Relaxed structures: P42/mnm GeO2(110) on Fdd2 Ba3P4(110)

4 cells of GeO2(110) on 1 of Ba3P4(110), with [1-10] along [001]; the film is strained by +2.1% and −0.6% in the plane and −0.5% along its normal. The learned potential PET-MAD placed the film on the substrate, for up to three pairs of terminations. DFT then relaxed up to 6 Å on each side of the interface, with the rest of the substrate held and the rest of the film rigid, and the same atoms of each slab alone.

The strained slab of P42/mnm GeO2(110) alone (48 Ge and 96 O atoms), relaxed in r2SCAN+rVV10:
144
Lattice="6.1838 0 0 0 11.7431 0 0 0 32" pbc="T T F"
O 0.394 1.463 7.025
O 0.394 4.4 7.023
O 0.394 7.335 7.018
O 0.395 10.269 7.021
Ge 0.397 2.931 8.072
O 2.341 2.924 8.124
O 4.636 2.924 8.127
Ge 0.395 5.868 8.07
O 2.338 5.859 8.125
O 4.636 5.859 8.126
Ge 0.397 8.801 8.07
O 2.341 8.795 8.125
O 4.637 8.795 8.127
Ge 0.395 11.737 8.071
O 2.339 11.73 8.124
O 4.636 11.731 8.128
Ge 3.487 1.456 8.401
Ge 3.488 4.392 8.401
Ge 3.488 7.327 8.401
Ge 3.487 10.263 8.401
O 0.385 1.461 9.45
O 0.39 4.4 9.45
O 0.391 7.334 9.452
O 0.388 10.267 9.451
O 3.49 1.457 10.184
O 3.49 4.394 10.184
O 3.49 7.329 10.184
O 3.49 10.264 10.184
Ge 0.394 1.464 11.305
Ge 0.394 4.401 11.306
Ge 0.394 7.335 11.307
Ge 0.394 10.271 11.306
O 1.61 2.933 11.369
Ge 3.485 2.926 11.412
O 5.36 2.934 11.366
O 1.611 5.869 11.367
Ge 3.485 5.862 11.413
O 5.359 5.869 11.363
O 1.611 8.803 11.366
Ge 3.485 8.797 11.413
O 5.359 8.804 11.363
O 1.609 11.74 11.37
Ge 3.485 11.733 11.412
O 5.36 11.739 11.365
O 3.485 1.458 12.562
O 3.485 4.394 12.562
O 3.485 7.33 12.562
O 3.485 10.265 12.562
O 0.395 1.458 13.248
O 0.395 4.394 13.248
O 0.395 7.33 13.248
O 0.395 10.265 13.248
Ge 3.486 1.457 14.453
Ge 0.394 2.926 14.453
O 2.284 2.921 14.454
O 4.687 2.931 14.451
Ge 3.486 4.393 14.453
Ge 0.394 5.862 14.453
O 2.284 5.857 14.454
O 4.687 5.867 14.451
Ge 3.486 7.329 14.453
Ge 0.394 8.797 14.453
O 2.284 8.793 14.454
O 4.687 8.803 14.451
Ge 3.486 10.264 14.453
Ge 0.394 11.733 14.453
O 2.284 11.729 14.454
O 4.687 11.739 14.451
O 0.393 1.458 15.657
O 0.393 4.394 15.657
O 0.393 7.33 15.657
O 0.393 10.265 15.657
O 3.487 1.458 16.343
O 3.487 4.394 16.343
O 3.487 7.33 16.343
O 3.487 10.265 16.343
Ge 0.394 1.457 17.548
O 1.595 2.931 17.546
Ge 3.486 2.926 17.548
O 5.376 2.921 17.548
Ge 0.394 4.393 17.548
O 1.595 5.867 17.546
Ge 3.486 5.862 17.548
O 5.376 5.857 17.548
Ge 0.394 7.329 17.548
O 1.595 8.803 17.546
Ge 3.486 8.797 17.548
O 5.376 8.793 17.548
Ge 0.394 10.264 17.548
O 1.595 11.739 17.546
Ge 3.486 11.733 17.548
O 5.376 11.729 17.548
O 3.485 1.458 18.752
O 3.485 4.394 18.752
O 3.485 7.33 18.752
O 3.485 10.265 18.752
O 0.395 1.458 19.438
O 0.395 4.394 19.438
O 0.395 7.33 19.438
O 0.395 10.265 19.438
Ge 0.393 2.925 20.584
O 2.267 2.926 20.637
O 4.704 2.926 20.634
Ge 0.393 5.861 20.584
O 2.267 5.862 20.637
O 4.704 5.862 20.634
Ge 0.393 8.797 20.584
O 2.267 8.797 20.637
O 4.704 8.797 20.634
Ge 0.393 11.733 20.584
O 2.267 11.733 20.637
O 4.704 11.733 20.634
Ge 3.485 1.457 20.691
Ge 3.485 4.393 20.691
Ge 3.485 7.328 20.691
Ge 3.485 10.264 20.691
O 0.393 1.458 21.819
O 0.393 4.394 21.819
O 0.393 7.33 21.819
O 0.393 10.265 21.819
O 3.487 1.457 22.55
O 3.487 4.393 22.55
O 3.487 7.329 22.55
O 3.487 10.265 22.55
Ge 0.393 1.458 23.608
Ge 0.393 4.394 23.608
Ge 0.393 7.329 23.608
Ge 0.393 10.265 23.608
O 1.54 2.927 23.896
Ge 3.486 2.927 23.923
O 5.431 2.927 23.897
O 1.54 5.863 23.896
Ge 3.486 5.863 23.923
O 5.431 5.863 23.897
O 1.54 8.799 23.896
Ge 3.486 8.798 23.923
O 5.431 8.799 23.897
O 1.54 11.735 23.896
Ge 3.486 11.734 23.923
O 5.431 11.735 23.897
O 3.484 1.459 24.98
O 3.484 4.395 24.98
O 3.484 7.331 24.98
O 3.484 10.266 24.98
